Relaxed structures: Fm-3m Ag(111) on P21/c La2SiO5(100)

15 cells of Ag(111) on 2 of La2SiO5(100), with [13-4] along [01-1]; the film is strained by +0.0% and −2.9% in the plane and +1.3% along its normal. The learned potential PET-MAD placed the film on the substrate, for up to three pairs of terminations. DFT then relaxed up to 6 Å on each side of the interface, with the rest of the substrate held and the rest of the film rigid, and the same atoms of each slab alone.

The strained slab of Fm-3m Ag(111) alone (Ag75), relaxed in r2SCAN+rVV10:
75
Lattice="7.0117 7.5015 0 -7.0117 7.5015 0 0 0 23.04" pbc="T T F"
Ag -2.366 3.095 6.749
Ag 0.439 3.095 6.748
Ag -5.17 8.096 6.749
Ag -2.365 8.096 6.748
Ag 0.439 8.096 6.75
Ag 3.244 8.096 6.748
Ag -0.963 10.598 6.747
Ag 1.842 10.597 6.749
Ag -3.768 5.597 6.751
Ag -0.963 5.596 6.752
Ag 1.841 5.596 6.751
Ag 4.646 5.596 6.752
Ag 6.049 8.097 6.752
Ag -3.768 10.596 6.751
Ag 0.44 13.097 6.751
Ag 0.439 1.459 9.144
Ag -0.964 3.958 9.145
Ag 1.842 3.959 9.145
Ag -5.171 6.46 9.146
Ag -2.366 6.46 9.147
Ag 0.439 6.46 9.147
Ag 3.244 6.46 9.144
Ag -3.768 8.959 9.146
Ag -0.963 8.96 9.144
Ag 1.842 8.96 9.145
Ag 4.646 8.96 9.144
Ag -2.365 11.46 9.145
Ag 0.439 11.459 9.144
Ag 3.243 11.46 9.146
Ag -0.963 13.961 9.147
Ag -0.964 2.328 11.52
Ag 1.84 2.328 11.52
Ag -2.366 4.829 11.52
Ag 0.438 4.829 11.52
Ag 3.243 4.829 11.52
Ag -6.574 7.329 11.52
Ag -3.769 7.329 11.52
Ag -0.964 7.329 11.52
Ag 1.84 7.329 11.52
Ag 4.645 7.329 11.52
Ag -2.366 9.83 11.52
Ag 0.438 9.83 11.52
Ag 3.243 9.83 11.52
Ag -0.964 12.33 11.52
Ag 1.84 12.33 11.52
Ag -2.367 3.19 13.894
Ag 0.437 3.19 13.894
Ag -3.77 5.691 13.894
Ag -0.965 5.691 13.894
Ag 1.84 5.691 13.894
Ag 4.644 5.691 13.894
Ag -5.172 8.191 13.894
Ag -2.367 8.191 13.894
Ag 0.437 8.191 13.894
Ag 3.242 8.191 13.894
Ag 6.047 8.191 13.894
Ag -3.77 10.692 13.894
Ag -0.965 10.692 13.894
Ag 1.84 10.692 13.894
Ag 0.437 13.192 13.894
Ag 0.434 1.548 16.293
Ag -3.772 4.049 16.293
Ag -0.968 4.049 16.293
Ag 1.837 4.049 16.293
Ag -5.175 6.549 16.293
Ag -2.37 6.549 16.293
Ag 0.434 6.549 16.293
Ag 3.239 6.549 16.293
Ag 6.044 6.549 16.293
Ag -3.772 9.05 16.293
Ag -0.968 9.05 16.293
Ag 1.837 9.05 16.293
Ag 4.641 9.05 16.293
Ag -2.37 11.55 16.293
Ag 0.435 11.55 16.293
